Relaxed crystal structures

BiBr2Cl (C2/m), relaxed in HSE06+D3:
{"group": "C2/m", "cell": {"a": 7.068, "b": 12.005, "c": 6.639, "beta": 109.86}, "sites": [["Bi", "4g", 0, 0.166, 0], ["Br", "8j", 0.2508, 0.1654, 0.7412], ["Cl", "4i", 0.2257, 0, 0.2474]]}

BiBr3 (C2/m), relaxed in HSE06+D3:
{"group": "C2/m", "cell": {"a": 7.058, "b": 12.237, "c": 6.716, "beta": 109.52}, "sites": [["Bi", "4g", 0, 0.1665, 0], ["Br", "8j", 0.2515, 0.1676, 0.7437], ["Br", "4i", 0.2428, 0, 0.2626]]}

BiCl3 (R-3), relaxed in HSE06+D3:
{"group": "R-3", "cell": {"a": 6.919, "c": 17.533}, "sites": [["Bi", "6c", 0, 0, 0.1662], ["Cl", "18f", 0.3455, 0.3255, 0.0808]]}

BiCl3 (Cmcm), relaxed in HSE06+D3:
{"group": "Cmcm", "cell": {"a": 3.933, "b": 11.748, "c": 8.438}, "sites": [["Bi", "4c", 0, 0.2361, 0.25], ["Cl", "4c", 0, 0.579, 0.25], ["Cl", "8f", 0, 0.1442, 0.5628]]}

BiSbCl6 (R3), relaxed in HSE06+D3:
{"group": "R3", "cell": {"a": 7.083, "c": 17.303}, "sites": [["Bi", "3a", 0, 0, 0.163], ["Sb", "3a", 0, 0, 0.8265], ["Cl", "9b", 0.282, 0.3096, 0.0815], ["Cl", "9b", 0.7287, 0.708, 0.908]]}

BiCl3 (P-3), relaxed in HSE06+D3:
{"group": "P-3", "cell": {"a": 7.414, "c": 4.402}, "sites": [["Bi", "2d", "1/3", "2/3", 1.1225], ["Cl", "6g", 0.3828, 0.0859, 0.2525]]}

BiCl3 (P-1), relaxed in HSE06+D3:
{"group": "P-1", "cell": {"a": 7.462, "b": 7.464, "c": 5.472, "alpha": 100.98, "beta": 67.56, "gamma": 126.94}, "sites": [["Bi", "2i", 0.3395, 0.6658, 0.061], ["Cl", "2i", 0.264, 0.0109, 0.2533], ["Cl", "2i", 0.8273, 0.3406, 0.2972], ["Cl", "2i", 0.6645, 0.6641, 0.2019]]}

BiSbCl6 (P3), relaxed in HSE06+D3:
{"group": "P3", "cell": {"a": 7.474, "c": 4.6}, "sites": [["Bi", "1b", "1/3", "2/3", 0.12], ["Sb", "1c", "2/3", "1/3", 0.9864], ["Cl", "3d", 0.6191, 0.9145, 0.7887], ["Cl", "3d", 0.3875, 0.0907, 0.2929]]}

Bi2Br3Cl3 (P3), relaxed in HSE06+D3:
{"group": "P3", "cell": {"a": 7.62, "c": 4.519}, "sites": [["Bi", "1b", "1/3", "2/3", 0.12], ["Bi", "1c", "2/3", "1/3", 0.8946], ["Cl", "3d", 0.6034, 0.9137, 0.7563], ["Br", "3d", 0.3636, 0.0833, 0.2673]]}

BiCl3 (Cmcm), relaxed in r2SCAN+rVV10:
{"group": "Cmcm", "cell": {"a": 3.949, "b": 11.9, "c": 8.513}, "sites": [["Bi", "4c", 0, 0.2361, 0.25], ["Cl", "4c", 0, 0.5793, 0.25], ["Cl", "8f", 0, 0.1446, 0.5632]]}

BiI3 (R-3), relaxed in HSE06+D3:
{"group": "R-3", "cell": {"a": 7.412, "c": 20.309}, "sites": [["Bi", "6c", 0, 0, 0.1667], ["I", "18f", 0.3347, 0.338, 0.0788]]}
